Relaxed point defects in Zn2AgInTe4 (I-4)

Each is one defect in a periodic cell, named by the atoms that it adds and removes. Nearby atoms may have rearranged, and its site needn't be the most stable one. Unless it was free, the lattice is the bulk crystal's, which may come from another functional.

Zn in place of one Te atom (Ag6In6Te23Zn13, charge +2), relaxed in r2SCAN+rVV10:
48
Lattice="3.1332 -9.3997 -6.2353 3.1332 9.3997 -6.2353 9.3997 -3.1332 6.2353" pbc="T T T"
Zn 6.244 -3.214 -9.401
Ag 9.613 -0.189 -9.078
Zn 5.968 3.43 -9.014
Te 7.738 -1.664 -7.87
Te 4.682 -4.627 -7.806
Te 4.608 1.635 -7.827
In 6.378 -6.201 -6.264
Zn 3.189 -3.086 -6.274
Zn 9.41 -3.061 -6.332
In 6.247 0.036 -6.195
In 12.506 -0.044 -6.228
Zn 9.369 3.12 -6.192
In 6.235 6.251 -6.191
Te 8.007 -4.589 -4.679
Te 10.795 -1.561 -4.663
Te 4.554 4.628 -4.67
Te 14.149 -4.73 -4.618
Te 4.57 -1.566 -4.644
Te 7.937 1.592 -4.626
Zn 5.468 -7.666 -4.201
Zn 9.433 -6.201 -3.174
Ag 6.275 -3.112 -3.158
Ag 12.451 -3.127 -3.168
Zn 3.12 0.054 -3.18
Zn 9.382 0.014 -3.1
Ag 6.249 3.138 -3.106
Te 10.974 -11.07 -1.634
Te 7.842 -7.627 -1.586
Te 4.758 -4.787 -1.578
Te 10.991 -4.82 -1.588
Te 1.602 -1.479 -1.643
Te 7.811 -1.454 -1.601
Te 4.709 1.433 -1.602
Te 10.979 1.475 -1.62
Te 7.799 4.836 -1.618
Zn 12.152 5.802 -0.376
In 9.384 -3.143 -0.013
Zn 6.291 0.01 -0.046
Zn 12.455 -0.004 -0.025
In 9.334 3.099 -0.029
Te 11.155 -7.857 1.495
Te 4.814 -1.523 1.548
Te 7.714 -4.728 1.592
Te 11.045 -1.538 1.571
Te 7.674 1.539 1.587
Ag 9.45 -6.318 3.047
Zn 6.249 -3.14 3.087
Ag 9.395 0.028 3.089

Zn in place of one Te atom (Ag6In6Te23Zn13, charge -2), loosely relaxed in r2SCAN+rVV10:
48
Lattice="3.1332 -9.3997 -6.2353 3.1332 9.3997 -6.2353 9.3997 -3.1332 6.2353" pbc="T T T"
Zn 6.199 -3.075 -9.387
Ag 8.846 0.678 -9.172
Zn 6.904 2.495 -8.926
Te 7.855 -1.625 -7.875
Te 4.771 -4.573 -7.825
Te 4.661 1.663 -7.73
Zn 9.408 -3.09 -6.261
Zn 3.158 -3.277 -6.227
In 6.223 -0.077 -6.18
In 6.096 -6.506 -6.001
Zn 4.207 -7.907 -4.879
Te 14.165 -4.67 -4.75
Te 8.004 -4.666 -4.73
Te 10.872 -1.569 -4.651
Te 7.977 1.559 -4.663
Te 4.539 4.721 -4.662
Te 4.561 -1.671 -4.603
Ag 6.267 3.152 -3.183
Zn 9.403 -6.197 -3.146
Ag 6.337 -3.208 -3.117
Ag 12.544 -3.154 -3.094
Zn 3.167 -0.016 -3.095
Zn 9.384 -0.039 -3.095
Te 10.889 -11.07 -1.713
Te 1.464 -1.492 -1.719
Te 10.979 1.448 -1.615
Te 4.735 1.471 -1.638
Te 7.801 4.84 -1.626
Te 7.862 -7.66 -1.541
Te 11.017 -4.863 -1.531
Te 4.735 -4.757 -1.468
Te 7.796 -1.474 -1.526
In 9.49 -9.373 0.024
In 9.411 -3.167 0.027
In 3.062 -3.031 -0.009
Zn 6.144 -0.011 -0.004
Zn 12.492 0 0.025
In 9.341 3.105 -0.001
Zn 6.328 -6.199 0.061
Te 11.422 -8.166 1.636
Te 11.071 -1.554 1.62
Te 7.646 1.52 1.574
Te 7.735 -4.698 1.699
Te 4.54 -1.316 1.678
Ag 9.578 -6.528 2.942
Zn 6.104 -3.01 3.019
Ag 9.413 0.074 3.149
Zn 9.361 -3.077 6.126

Zn in place of one Te atom (Ag6In6Te23Zn13, charge -4), loosely relaxed in r2SCAN+rVV10:
48
Lattice="3.1332 -9.3997 -6.2353 3.1332 9.3997 -6.2353 9.3997 -3.1332 6.2353" pbc="T T T"
Zn 6.121 -3.099 -9.36
Te 7.798 -1.659 -7.857
Te 4.752 -4.603 -7.769
Te 4.558 1.825 -7.774
Zn 3.189 -3.151 -6.282
In 6.221 0.104 -6.297
Zn 9.345 -3.054 -6.205
In 5.844 -6.709 -5.789
Te 7.928 -4.727 -4.818
Te 14.203 -4.649 -4.753
Te 4.642 -1.587 -4.695
Te 10.838 -1.538 -4.686
Te 7.973 1.634 -4.655
Te 4.496 4.716 -4.64
Zn 4.237 -8.159 -4.281
Ag 6.202 -9.446 -3.242
Zn 9.275 -6.208 -3.189
Ag 6.346 -3.21 -3.175
Ag 12.518 2.981 -3.184
Ag 12.562 -3.099 -3.144
Zn 3.232 -0.029 -3.126
Zn 9.401 -0.012 -3.139
Ag 6.228 3.159 -3.121
Zn 3.387 -6.414 -3.042
Te 7.668 -7.714 -1.739
Te 1.547 -1.502 -1.725
Te 10.977 -4.849 -1.62
Te 7.828 -1.473 -1.585
Te 4.681 1.478 -1.582
Te 7.762 4.913 -1.618
Te 11.104 -11.2 -1.497
Te 4.766 -4.771 -1.509
Te 10.883 1.483 -1.542
Zn 6.2 0.002 -0.088
In 9.551 -9.225 -0.018
Zn 6.305 -6.262 -0.047
In 9.436 -3.164 0.001
In 3.093 -3.111 -0.026
Zn 0.401 0.004 0.094
Zn 12.398 0.011 0.059
In 9.25 3.179 0.073
Te 7.737 -4.758 1.574
Te 4.865 -1.574 1.564
Te 7.609 1.48 1.613
Te 11.355 -7.747 1.713
Te 11.025 -1.559 1.673
Zn 6.354 -3.084 3.152
Ag 9.341 0.068 3.241

Zn in place of one Te atom (Ag6In6Te23Zn13, charge -3, atomic moments summing to 0.5 μB), loosely relaxed in r2SCAN+rVV10:
48
Lattice="3.1332 -9.3997 -6.2353 3.1332 9.3997 -6.2353 9.3997 -3.1332 6.2353" pbc="T T T"
Zn 6.114 -3.105 -9.37
Ag 9.372 -0.016 -9.371
Zn 6.497 2.964 -9.256
Te 7.783 -1.653 -7.857
Te 4.742 -4.612 -7.765
Te 4.576 1.782 -7.76
Zn 3.166 -3.172 -6.276
In 6.221 0.074 -6.276
Zn 9.358 -3.077 -6.224
In 5.873 -6.712 -5.848
Te 7.936 -4.723 -4.802
Te 14.22 -4.631 -4.759
Te 4.62 -1.598 -4.688
Te 10.849 -1.541 -4.685
Te 7.959 1.617 -4.661
Te 4.509 4.722 -4.641
Zn 4.264 -8.154 -4.31
Zn 9.327 -6.193 -3.188
Ag 6.342 -3.193 -3.178
Ag 12.524 3.01 -3.19
Ag 12.559 -3.113 -3.142
Zn 3.227 -0.026 -3.121
Zn 9.399 -0.007 -3.131
Ag 6.239 3.17 -3.125
Te 7.752 -7.686 -1.662
Te 1.552 -1.505 -1.716
Te 10.992 -4.837 -1.609
Te 7.824 -1.469 -1.591
Te 4.7 1.477 -1.596
Te 10.908 1.477 -1.554
Te 7.796 4.883 -1.608
Te 11.052 -11.15 -1.521
Te 4.736 -4.763 -1.54
Zn 6.21 0.01 -0.079
In 9.497 -9.3 -0.019
Zn 6.274 -6.24 -0.03
In 3.094 -3.106 -0.018
In 9.436 -3.144 -0.005
Zn 0.345 0.046 0.051
Zn 12.415 0.007 0.068
In 9.299 3.166 0.08
Te 7.724 -4.726 1.581
Te 4.824 -1.535 1.572
Te 7.625 1.496 1.602
Te 11.271 -7.846 1.659
Te 11.033 -1.56 1.673
Zn 6.317 -3.081 3.137
Ag 9.348 0.066 3.216

In in place of one Te atom (Ag6In7Te23Zn12, charge +3), loosely relaxed in r2SCAN+rVV10:
48
Lattice="3.1332 -9.3997 -6.2353 3.1332 9.3997 -6.2353 9.3997 -3.1332 6.2353" pbc="T T T"
In 7.142 0.793 -10.119
Zn 6.229 -3.125 -9.456
Ag 9.604 -0.177 -9.081
Zn 5.991 3.476 -9.009
Te 4.714 -4.601 -7.888
Te 7.74 -1.658 -7.8
Te 4.651 1.663 -7.781
In 6.898 -5.851 -6.767
Zn 3.235 -3.086 -6.291
Zn 9.525 -3.028 -6.228
Zn 9.4 3.123 -6.166
In 6.3 6.236 -6.198
In 6.275 0.073 -6.093
Te 14.146 -4.667 -4.685
Te 4.578 4.675 -4.65
Te 8.034 -4.548 -4.643
Te 4.576 -1.579 -4.644
Te 10.846 -1.465 -4.627
Te 7.912 1.696 -4.546
Zn 9.438 -6.228 -3.169
Ag 12.491 -3.07 -3.156
Zn 3.06 0.007 -3.236
Ag 6.268 -3.077 -3.131
Zn 9.369 0.072 -3.083
Ag 6.116 3.153 -2.935
Te 10.99 -11.034 -1.654
Te 7.83 -7.619 -1.599
Te 4.801 -4.791 -1.573
Te 11.045 -4.839 -1.633
Te 1.627 -1.511 -1.639
Te 7.855 -1.468 -1.599
Te 4.699 1.245 -1.577
Te 11.018 1.504 -1.628
Te 7.805 4.883 -1.625
Zn 12.212 5.864 -0.428
In 9.429 -3.183 -0.051
In 9.312 3.092 -0.089
In 9.384 -9.386 -0.035
Zn 6.368 -0.06 0.022
Zn 12.459 0.063 0.017
Te 11.205 -7.863 1.463
Te 11.059 -1.542 1.529
Te 7.765 -4.729 1.589
Te 4.817 -1.529 1.576
Te 7.707 1.552 1.585
Ag 9.507 -6.335 3.016
Zn 6.298 -3.136 3.059
Ag 9.426 0.012 3.052

In in place of one Te atom (Ag6In7Te23Zn12, charge -3), relaxed in r2SCAN+rVV10:
48
Lattice="3.1332 -9.3997 -6.2353 3.1332 9.3997 -6.2353 9.3997 -3.1332 6.2353" pbc="T T T"
Zn 6.152 -3.032 -9.392
Ag 9.475 -0.242 -9.433
Te 4.709 -4.528 -7.837
Te 7.824 -1.703 -7.794
Te 4.577 1.804 -7.782
In 6.25 0.097 -6.311
Zn 9.395 -3.092 -6.168
In 5.932 -6.541 -5.985
Te 7.933 -4.707 -4.754
Te 14.21 -4.582 -4.765
Te 4.622 -1.55 -4.711
Te 10.878 -1.481 -4.704
Te 7.943 1.657 -4.673
Te 4.514 4.77 -4.663
In 4.474 -8.122 -4.256
Zn 3.156 -6.29 -3.211
Zn 9.278 -6.244 -3.165
Ag 6.291 -3.173 -3.161
Zn 9.393 0.032 -3.166
Ag 12.53 -3.079 -3.141
Zn 3.213 0.016 -3.143
Ag 12.469 3.115 -3.089
Ag 6.237 3.232 -3.136
Te 7.717 -7.792 -1.702
Te 10.95 -4.813 -1.654
Te 1.565 -1.438 -1.69
Te 11.007 -11.111 -1.582
Te 4.668 -4.795 -1.612
Te 7.813 -1.429 -1.632
Te 4.696 1.525 -1.626
Te 7.815 4.899 -1.601
Te 10.894 1.489 -1.546
Zn 6.245 -6.275 -0.126
Zn 12.557 -6.23 -0.074
Zn 6.207 0.052 -0.104
In 9.508 -9.244 -0.05
In 3.124 -3.088 -0.046
In 9.408 -3.119 -0.04
Zn 0.238 0.111 -0.001
Zn 12.433 0.026 0.061
In 9.304 3.186 0.084
Te 7.719 -4.774 1.491
Te 4.942 -1.618 1.505
Te 11.151 -7.662 1.62
Te 11.018 -1.541 1.643
Te 7.616 1.52 1.588
Zn 6.362 -3.155 3.088
Ag 9.351 0.078 3.185

In in place of one Te atom (Ag6In7Te23Zn12, charge -2, atomic moments summing to 0.5 μB), relaxed in r2SCAN+rVV10:
48
Lattice="3.1332 -9.3997 -6.2353 3.1332 9.3997 -6.2353 9.3997 -3.1332 6.2353" pbc="T T T"
Zn 6.146 -3.071 -9.397
Ag 9.489 -0.099 -9.291
Zn 6.311 3.052 -9.269
Te 4.726 -4.567 -7.819
Te 7.792 -1.666 -7.836
Te 4.551 1.764 -7.752
Zn 3.162 -3.142 -6.29
In 6.23 0.073 -6.282
Zn 9.4 -3.079 -6.248
In 6.056 -6.505 -6.015
Te 7.974 -4.66 -4.758
Te 14.18 -4.632 -4.759
Te 4.593 -1.562 -4.695
Te 10.861 -1.512 -4.699
Te 7.949 1.633 -4.687
Te 4.517 4.757 -4.671
In 4.436 -8.064 -4.379
Zn 9.351 -6.195 -3.181
Ag 6.292 -3.162 -3.183
Ag 12.537 -3.101 -3.153
Zn 9.389 0.025 -3.157
Ag 12.496 3.067 -3.203
Ag 6.25 3.216 -3.169
Zn 3.18 0.014 -3.136
Te 1.534 -1.481 -1.721
Te 4.719 1.511 -1.657
Te 10.989 -11.097 -1.588
Te 7.815 -7.687 -1.62
Te 4.687 -4.761 -1.583
Te 10.986 -4.813 -1.619
Te 7.811 -1.44 -1.631
Te 10.913 1.491 -1.586
Te 7.81 4.885 -1.631
Zn 6.253 -6.228 -0.061
Zn 6.218 0.047 -0.112
In 9.471 -9.327 -0.028
In 3.097 -3.071 -0.035
In 9.414 -3.115 -0.038
Zn 0.181 0.038 -0.018
In 9.306 3.163 0.034
Zn 12.412 0.042 0.059
Te 7.708 -4.705 1.542
Te 4.85 -1.526 1.526
Te 11.172 -7.815 1.594
Te 11.015 -1.533 1.64
Te 7.628 1.53 1.571
Zn 6.294 -3.085 3.082
Ag 9.349 0.085 3.175

In in place of one Ag atom (Ag5In7Te24Zn12, charge +2), loosely relaxed in r2SCAN+rVV10:
48
Lattice="3.1332 -9.3997 -6.2353 3.1332 9.3997 -6.2353 9.3997 -3.1332 6.2353" pbc="T T T"
Zn 6.237 -3.11 -9.291
Te 4.683 1.689 -7.861
Te 4.65 -4.584 -7.84
Te 7.857 -1.663 -7.83
In 6.182 -0.039 -6.277
In 6.213 -6.189 -6.189
Zn 9.328 -3.095 -6.194
Te 4.583 -7.864 -4.666
Te 14.241 -4.686 -4.653
Te 10.839 -1.582 -4.651
Te 7.968 1.559 -4.668
Te 4.579 4.702 -4.672
Te 7.959 -4.682 -4.63
Te 4.571 -1.621 -4.647
Zn 3.141 -6.269 -3.16
Zn 3.1 -0.035 -3.194
Ag 6.268 -9.374 -3.116
Zn 9.383 -6.265 -3.082
Ag 6.266 -3.141 -3.11
Ag 12.528 -3.145 -3.128
Zn 9.438 -0.047 -3.053
In 6.276 3.132 -3.101
Te 10.953 -11.106 -1.583
Te 7.798 -7.715 -1.57
Te 4.721 -4.841 -1.61
Te 10.987 -4.819 -1.601
Te 7.814 -1.465 -1.592
Te 1.565 -1.436 -1.583
Te 4.686 1.433 -1.566
Te 11.021 1.442 -1.585
Te 7.846 4.84 -1.561
In 3.221 -3.091 -0.06
In 9.401 -9.39 0.004
Zn 12.503 -6.272 -0.013
Zn 6.305 -6.199 -0.022
In 9.411 -3.151 -0.011
Zn 12.514 -0.089 -0.028
Zn 6.353 -0.017 0.017
In 9.447 3.054 0.064
Te 11.087 -7.813 1.586
Te 7.734 -4.726 1.602
Te 4.825 -1.504 1.582
Te 11.065 -1.544 1.594
Te 7.695 1.552 1.624
Zn 6.299 -3.101 3.034
Ag 9.429 -6.263 3.127
Ag 9.369 -0.024 3.135
Zn 9.394 -3.125 6.217

In in place of one Ag atom (Ag5In7Te24Zn12, charge +1, atomic moments summing to 0.6 μB), loosely relaxed in r2SCAN+rVV10:
48
Lattice="3.1332 -9.3997 -6.2353 3.1332 9.3997 -6.2353 9.3997 -3.1332 6.2353" pbc="T T T"
Zn 6.253 -3.096 -9.308
Te 4.677 -4.574 -7.838
Te 7.904 -1.708 -7.842
Te 4.703 1.672 -7.846
In 6.236 -0.073 -6.305
In 6.233 -6.208 -6.197
Zn 9.384 -3.111 -6.188
In 12.536 -0.008 -6.23
Te 4.461 4.794 -4.8
Te 4.577 -1.601 -4.658
Te 7.986 1.514 -4.727
Te 4.584 -7.834 -4.65
Te 7.963 -4.682 -4.63
Te 14.275 -4.63 -4.599
Te 10.854 -1.582 -4.633
Zn 3.096 -0.027 -3.18
Ag 6.274 -9.375 -3.133
Zn 3.133 -6.257 -3.143
Zn 9.389 -6.28 -3.091
Ag 6.259 -3.135 -3.109
Ag 12.52 -3.139 -3.109
Zn 9.412 -0.027 -3.094
Ag 12.523 3.123 -3.114
In 6.206 3.161 -3.119
Te 10.99 -11.086 -1.573
Te 7.815 -7.726 -1.576
Te 4.718 -4.832 -1.595
Te 10.978 -4.821 -1.591
Te 7.813 -1.457 -1.591
Te 1.532 -1.439 -1.621
Te 10.971 1.436 -1.608
Te 4.627 1.343 -1.48
Te 7.906 4.845 -1.491
In 3.173 -3.083 -0.074
Zn 12.497 -0.072 -0.076
Zn 12.511 -6.274 -0.012
Zn 6.303 -6.232 -0.019
In 9.398 -3.146 -0.007
Zn 0.02 0.004 -0.007
Zn 6.339 -0.04 0.049
In 9.5 3.099 0.101
Te 11.078 -7.813 1.583
Te 7.711 -4.714 1.599
Te 4.817 -1.558 1.595
Te 11.073 -1.541 1.572
Te 7.709 1.558 1.617
Zn 6.292 -3.106 3.102
Ag 9.39 -0.007 3.126

In in place of one Zn atom (Ag12In13Te48Zn23, charge +1), relaxed in r2SCAN+rVV10:
96
Lattice="-9.3997 -9.3997 -6.2353 9.3997 -9.3997 -6.2353 6.2665 -6.2665 12.4705" pbc="T T T"
Te 1.535 -17.174 -10.795
Zn -0.033 -15.628 -9.306
Te -1.581 -17.116 -7.814
Te 1.586 -14.211 -7.809
In 6.209 -12.589 -6.272
Zn -3.128 -15.666 -6.223
Zn 3.125 -15.674 -6.232
In -0.009 -12.521 -6.216
Zn -3.124 -9.405 -6.239
Zn 3.115 -9.406 -6.24
Te 4.568 -7.861 -4.652
Te 4.576 -20.375 -4.646
Te 1.688 -17.214 -4.645
Te -1.69 -14.118 -4.635
Te 4.563 -14.135 -4.634
Te 7.869 -11.023 -4.57
Te -4.569 -10.948 -4.648
Te 1.69 -10.945 -4.64
Te -1.692 -7.857 -4.646
Zn 3.135 -18.791 -3.119
Ag 0.002 -15.666 -3.115
Ag 6.264 -15.671 -3.115
Zn 9.436 -12.567 -3.073
Zn -3.125 -12.535 -3.107
Zn 3.129 -12.533 -3.116
Ag -6.225 -9.435 -3.073
Ag 0.001 -9.396 -3.116
Ag 6.228 -9.368 -3.075
Zn -3.126 -6.279 -3.115
Zn 3.128 -6.275 -3.115
Te 1.537 -20.234 -1.603
Te 4.724 -17.36 -1.593
Te -4.719 -13.972 -1.589
Te 1.548 -13.979 -1.593
Te 7.806 -13.986 -1.585
Te -1.538 -11.088 -1.59
Te 4.711 -11.099 -1.579
Te 10.988 -11.087 -1.578
Te -4.712 -7.702 -1.579
Te 1.545 -7.71 -1.588
Te -1.543 -4.827 -1.582
Te 4.732 -4.839 -1.597
Zn 6.266 -18.797 -0.005
In -3.124 -15.664 -0.021
In 3.145 -15.66 -0.013
In 9.392 -15.683 -0.002
Zn -6.253 -12.533 0.003
Zn 0.012 -12.529 -0.005
Zn 6.267 -12.537 0.003
In -3.118 -9.402 -0.001
In 3.133 -9.392 0.008
In 9.399 -9.405 0.024
Zn 0 -6.279 0.003
In 3.186 -3.184 0.042
Te 4.824 -20.344 1.587
Te 1.456 -17.259 1.577
Te 7.705 -17.261 1.592
Te -1.44 -14.084 1.58
Te 4.826 -14.086 1.587
Te 11.076 -14.072 1.574
Te 1.441 -10.984 1.593
Te 7.707 -10.991 1.595
Te -1.447 -7.811 1.592
Te 4.827 -7.812 1.594
Te 1.441 -4.723 1.592
Ag 3.131 -18.795 3.127
Ag 9.391 -18.801 3.12
Zn 6.264 -15.672 3.116
Zn 12.49 -15.693 3.069
Zn 0.038 -15.643 3.077
Ag -3.096 -12.499 3.084
Ag 3.135 -12.535 3.11
Ag 9.395 -12.537 3.12
Zn 0.007 -9.39 3.111
Zn 6.27 -9.401 3.119
Ag 3.139 -6.268 3.129
Te -1.515 -17.203 4.564
Te 4.683 -17.113 4.647
Te 10.946 -17.105 4.647
Te 1.59 -14.23 4.648
Te 7.852 -14.229 4.638
Te 14.037 -14.132 4.569
Te -1.582 -10.837 4.646
Te 4.679 -10.846 4.641
Te 1.59 -7.961 4.65
Te 7.855 -7.956 4.641
In -3.132 -15.661 6.234
In 0.056 -12.48 6.193
In 6.262 -12.543 6.224
Zn 3.138 -9.406 6.229
Zn 9.395 -9.398 6.227
In 12.475 -12.477 6.278
Te 7.967 -10.96 7.813
Te 1.705 -10.936 7.843
Te 4.581 -7.841 7.814
Ag 6.227 -9.442 9.307

Zn in place of one Ag atom (Ag11In12Te48Zn25, charge +1), relaxed in r2SCAN+rVV10:
96
Lattice="-9.3997 -9.3997 -6.2353 9.3997 -9.3997 -6.2353 6.2665 -6.2665 12.4705" pbc="T T T"
Te 1.464 -17.259 -10.879
Zn 0.008 -15.666 -9.371
Te -1.593 -17.115 -7.843
Te 1.591 -14.227 -7.833
Zn 3.135 -15.627 -6.215
In -6.263 -12.534 -6.226
In 0.042 -12.528 -6.241
In 6.28 -12.518 -6.249
Zn -3.119 -9.393 -6.226
Te 7.96 -10.936 -4.651
Te 4.549 -20.347 -4.645
Te 1.624 -17.168 -4.599
Te -1.62 -14.176 -4.599
Te 4.596 -14.112 -4.646
Te -4.537 -10.978 -4.645
Te 1.688 -10.927 -4.648
Te 4.58 -7.851 -4.644
Te -1.692 -7.838 -4.637
Zn 3.109 -12.549 -3.161
Zn 3.121 -18.792 -3.079
Zn 0.006 -15.672 -3.116
Ag 6.282 -15.664 -3.123
Zn -3.12 -12.554 -3.089
Zn 9.407 -12.511 -3.118
Ag -6.238 -9.415 -3.127
Ag -0.002 -9.38 -3.111
Ag 6.244 -9.429 -3.112
Zn -3.147 -6.26 -3.106
Zn 3.155 -6.239 -3.127
Te 1.547 -20.262 -1.589
Te 4.737 -17.355 -1.599
Te -1.493 -17.288 -1.632
Te -4.74 -13.972 -1.595
Te 1.495 -14.044 -1.637
Te 7.825 -13.969 -1.595
Te -1.551 -11.078 -1.591
Te 4.678 -11.129 -1.593
Te 10.991 -11.061 -1.576
Te -4.744 -7.702 -1.565
Te 1.556 -7.684 -1.601
Te -1.547 -4.82 -1.594
Te 4.747 -4.824 -1.559
Zn 0.041 -18.796 -0.005
Zn 6.292 -18.797 0.002
In 3.141 -15.711 0.001
In 9.401 -15.669 -0.008
In -3.14 -15.62 0.005
Zn 6.251 -12.559 -0.014
Zn -0.039 -12.538 -0.007
Zn 12.522 -12.521 0.011
In -3.136 -9.382 0.007
In 3.118 -9.399 -0.022
In 9.356 -9.411 -0.005
Zn 0.007 -6.254 -0.002
Zn 6.272 -6.313 0.012
Te 4.831 -20.343 1.578
Te 1.447 -17.257 1.605
Te 7.713 -17.246 1.591
Te -1.443 -14.073 1.606
Te 4.795 -14.089 1.581
Te 11.092 -14.083 1.581
Te 1.445 -11.007 1.561
Te 7.697 -11.006 1.588
Te -1.433 -7.81 1.582
Te 4.805 -7.819 1.589
Te 1.443 -4.706 1.596
Ag 3.141 -18.814 3.124
Ag 9.406 -18.796 3.11
Zn 0.01 -15.666 3.139
Zn 6.252 -15.681 3.117
Zn 12.554 -15.653 3.104
Ag -3.152 -12.509 3.114
Ag 3.147 -12.509 3.132
Ag 9.398 -12.547 3.116
Zn 0.003 -9.41 3.103
Zn 6.284 -9.38 3.086
Ag 3.115 -6.268 3.115
Te 10.96 -17.103 4.631
Te 7.838 -14.228 4.639
Te 14.131 -14.217 4.642
Te -1.58 -10.844 4.639
Te 4.722 -10.81 4.644
Te 1.582 -7.966 4.64
Te -1.577 -17.113 4.651
Te 4.679 -17.133 4.667
Te 1.604 -14.216 4.651
Zn -3.12 -15.659 6.235
Zn 9.414 -15.656 6.218
In 0.005 -12.529 6.234
In 6.273 -12.533 6.239
In 12.546 -12.545 6.242
Zn 3.138 -9.396 6.227
Te 1.694 -10.941 7.818
Te 7.968 -10.919 7.803
Te 4.601 -7.851 7.804
Ag 6.274 -9.397 9.353

One Ag vacancy (Ag11In12Te48Zn24, charge -1), relaxed in r2SCAN+rVV10:
95
Lattice="-9.3997 -9.3997 -6.2353 9.3997 -9.3997 -6.2353 6.2665 -6.2665 12.4705" pbc="T T T"
Te 1.437 -17.256 -10.876
Zn -0.015 -15.681 -9.325
Te -1.598 -17.124 -7.803
Te 1.573 -14.224 -7.809
In 0.043 -18.745 -6.173
Zn 3.057 -15.722 -6.169
Zn -3.066 -15.599 -6.175
In -0.05 -12.585 -6.178
In -6.263 -12.524 -6.24
In 6.247 -12.542 -6.219
Zn -3.136 -9.406 -6.24
Zn 3.118 -9.409 -6.238
Zn 9.389 -9.404 -6.236
Te 1.686 -10.961 -4.651
Te 4.575 -7.852 -4.655
Te 4.554 -20.364 -4.637
Te 4.55 -14.117 -4.638
Te -4.562 -10.964 -4.642
Te 7.944 -10.946 -4.641
Te -1.697 -7.849 -4.639
Te 1.532 -17.073 -4.502
Te -1.539 -14.255 -4.505
Zn 3.085 -18.72 -3.181
Zn -3.088 -12.605 -3.18
Ag 6.253 -15.666 -3.117
Zn 3.054 -12.587 -3.059
Zn 9.404 -12.518 -3.106
Ag -6.259 -9.405 -3.114
Ag 0.005 -9.403 -3.108
Ag 6.249 -9.403 -3.094
Zn -3.157 -6.279 -3.096
Zn 3.152 -6.243 -3.126
Te -1.406 -17.201 -1.733
Te 1.407 -14.13 -1.73
Te 1.549 -20.217 -1.598
Te 4.701 -17.353 -1.584
Te -4.708 -13.977 -1.586
Te 7.811 -13.973 -1.588
Te -1.551 -11.108 -1.598
Te 4.692 -11.115 -1.591
Te 10.977 -11.068 -1.565
Te -4.745 -7.708 -1.554
Te 1.562 -7.698 -1.593
Te -1.556 -4.819 -1.585
Te 4.741 -4.817 -1.57
Zn -0.061 -18.733 -0.065
In -3.078 -15.711 -0.064
In 3.077 -15.618 -0.057
Zn 0.055 -12.6 -0.072
In 3.119 -21.916 -0.013
Zn 6.247 -18.805 -0.009
In 9.395 -15.672 -0.005
Zn -6.257 -12.532 -0.006
Zn 6.27 -12.518 0.013
In -3.134 -9.42 -0.011
In 3.152 -9.393 0.007
Zn 0.005 -6.264 -0.002
Te 4.824 -20.359 1.591
Te 7.705 -17.261 1.585
Te 1.442 -17.249 1.573
Te -1.454 -14.073 1.569
Te 4.808 -14.092 1.57
Te 11.087 -14.084 1.584
Te 1.442 -11.004 1.556
Te 7.71 -10.969 1.59
Te -1.451 -7.814 1.58
Te 4.844 -7.811 1.589
Te 1.445 -4.708 1.594
Ag 3.127 -18.787 3.106
Ag 9.386 -18.808 3.132
Zn 0.002 -15.652 3.09
Zn 6.246 -15.679 3.113
Zn 12.546 -15.672 3.106
Ag -3.14 -12.532 3.106
Ag 3.146 -12.518 3.116
Ag 9.399 -12.526 3.122
Zn -0.004 -9.419 3.091
Ag 3.142 -6.271 3.12
Zn 6.343 -9.34 3.174
Te -1.582 -17.098 4.641
Te 10.953 -17.106 4.641
Te 1.589 -14.215 4.641
Te 7.837 -14.223 4.641
Te 14.113 -14.218 4.646
Te -1.588 -10.846 4.645
Te 4.707 -10.821 4.64
Te 1.575 -7.968 4.637
Te 4.684 -17.128 4.665
In -0.006 -12.54 6.236
In 6.262 -12.525 6.243
Zn 3.136 -9.405 6.23
Te 1.684 -10.949 7.824
Te 7.967 -10.926 7.804
Te 4.595 -7.847 7.797
Ag 6.265 -9.398 9.352
